Relaxed point defects in NbTa2Cl7 (I4/mmm)

Each is one defect in a periodic cell, named by the atoms that it adds and removes. Nearby atoms may have rearranged, and its site needn't be the most stable one. Unless it was free, the lattice is the bulk crystal's, which may come from another functional.

One interstitial H atom (Cl56HNb8Ta16, charge -1), loosely relaxed in r2SCAN+rVV10:
81
Lattice="-9.4177 9.4177 0 9.4177 9.4177 0 0 9.4177 -10.8246" pbc="T T T"
Ta 0.004 11.462 -10.781
Cl 2.44 11.849 -10.805
Cl -2.432 11.85 -10.801
Cl 0.004 14.16 -10.818
Cl -6.979 16.393 -10.804
Cl -2.424 16.402 -10.82
Cl 2.432 16.403 -10.822
Cl 6.984 16.395 -10.8
Ta 0.004 16.766 -10.822
Ta -7.365 18.83 -10.783
Cl -4.667 18.829 -10.823
Ta -2.061 18.83 -10.821
Cl 4.674 18.832 -10.822
Ta 7.372 18.831 -10.779
Ta 0.003 20.895 -10.823
Cl -2.426 21.259 -10.821
Cl 0.001 23.501 -10.822
Ta 0.002 26.198 -10.781
Nb 0.001 18.831 -8.862
Nb -0.002 9.41 -8.722
Cl 0.002 11.845 -8.375
Cl 0.004 16.433 -8.374
Cl -6.983 18.828 -8.376
Cl -2.397 18.83 -8.374
Cl 2.4 18.831 -8.375
Cl 6.982 18.83 -8.373
Cl 0.002 21.229 -8.375
Cl 0.001 25.811 -8.375
Cl -4.711 11.723 -7.853
Cl 4.714 11.722 -7.851
Cl -7.104 14.117 -7.852
Cl -2.306 14.129 -7.854
Cl 2.312 14.127 -7.851
Cl 7.11 14.118 -7.853
Cl -4.703 16.521 -7.852
Cl 4.705 16.521 -7.852
Nb -4.704 14.122 -7.37
Nb 4.712 14.122 -7.37
H 0.007 9.415 -6.912
Cl -2.282 7.129 -5.422
Cl 2.287 7.128 -5.421
Cl -2.282 11.698 -5.422
Cl 2.287 11.698 -5.419
Ta -4.704 12.061 -5.412
Ta 4.71 12.061 -5.411
Ta -6.766 14.123 -5.411
Ta -2.645 14.12 -5.413
Cl 0.003 14.13 -5.408
Ta 2.651 14.121 -5.409
Ta 6.771 14.124 -5.412
Ta -4.708 16.183 -5.411
Ta 4.714 16.183 -5.41
Cl -2.279 16.55 -5.41
Cl 2.284 16.551 -5.406
Cl -4.701 18.831 -5.407
Cl 4.706 18.83 -5.407
Cl -2.279 21.112 -5.409
Cl 2.284 21.111 -5.407
Cl 0.002 23.533 -5.409
Nb -4.708 14.122 -3.453
Nb 4.71 14.122 -3.453
Cl -4.706 11.722 -2.97
Cl 4.713 11.722 -2.968
Cl -7.108 14.12 -2.969
Cl -2.307 14.121 -2.97
Cl 2.31 14.122 -2.968
Cl 7.112 14.121 -2.97
Cl -4.705 16.522 -2.97
Cl 4.713 16.522 -2.968
Cl 0.004 2.401 -2.414
Cl 0.003 7.013 -2.443
Cl -7.008 9.413 -2.414
Cl -2.395 9.413 -2.443
Cl 2.404 9.415 -2.445
Cl 7.016 9.414 -2.412
Cl 0.003 11.813 -2.444
Cl 0.002 16.425 -2.413
Nb 0.005 9.413 -1.963
Nb 0.004 18.831 -1.907
Ta 2.067 9.414 0.001
Cl 2.431 11.842 0.001
